Relaxed crystal structures

LuAsO4 (Cmcm), relaxed in r2SCAN:
{"group": "Cmcm", "cell": {"a": 5.627, "b": 8.353, "c": 7.119}, "sites": [["Lu", "4a", 0, 0, 0], ["As", "4c", 0, 0.3597, 0.25], ["O", "8g", 0.251, 0.476, 0.25], ["O", "8f", 0, 0.2554, 0.0513]]}

LuUO4 (R-3m), relaxed in r2SCAN:
{"group": "R-3m", "cell": {"a": 3.833, "c": 17.636}, "sites": [["U", "3a", 0, 0, 0], ["Lu", "3b", 0, 0, 0.5], ["O", "6c", 0, 0, 0.1208], ["O", "6c", 0, 0, 0.3702]]}

Lu2UO6 (P-3m1), relaxed in r2SCAN:
{"group": "P-3m1", "cell": {"a": 3.797, "c": 8.881}, "sites": [["U", "1a", 0, 0, 0], ["Lu", "2d", "1/3", "2/3", 0.3466], ["O", "2c", 0, 0, 0.2217], ["O", "2d", "1/3", "2/3", 0.0656], ["O", "2d", "1/3", "2/3", 0.5943]]}

LuNpO4 (R-3m), relaxed in r2SCAN:
{"group": "R-3m", "cell": {"a": 3.831, "c": 17.513}, "sites": [["Np", "3a", 0, 0, 0], ["Lu", "3b", 0, 0, 0.5], ["O", "6c", 0, 0, 0.1208], ["O", "6c", 0, 0, 0.3697]]}

LuPuO4 (R-3m), relaxed in r2SCAN:
{"group": "R-3m", "cell": {"a": 3.804, "c": 17.596}, "sites": [["Pu", "3a", 0, 0, 0], ["Lu", "3b", 0, 0, 0.5], ["O", "6c", 0, 0, 0.1205], ["O", "6c", 0, 0, 0.3699]]}

LuPuO4 (I41/amd), relaxed in r2SCAN:
{"group": "I4_1/amd", "origin": 2, "cell": {"a": 5.268, "c": 10.516}, "sites": [["Lu", "4a", 0, 0.75, 0.125], ["Pu", "4b", 0, 0.25, 0.375], ["O", "16f", 0.2583, 0, 0]]}

LuPuO4 (Fddd), relaxed in r2SCAN:
{"group": "Fddd", "origin": 2, "cell": {"a": 7.264, "b": 7.668, "c": 10.542}, "sites": [["Lu", "8a", 0.125, 0.125, 0.125], ["Pu", "8b", 0.125, 0.125, 0.625], ["O", "32h", 0.1111, 0.3692, 0.0005]]}

LuPuO4 (C2/m), relaxed in r2SCAN:
{"group": "C2/m", "cell": {"a": 5.281, "b": 5.277, "c": 5.263, "beta": 92.84}, "sites": [["Pu", "2a", 0, 0, 0], ["Lu", "2d", 0, 0.5, 0.5], ["O", "8j", 0.2346, 0.2501, 0.2425]]}
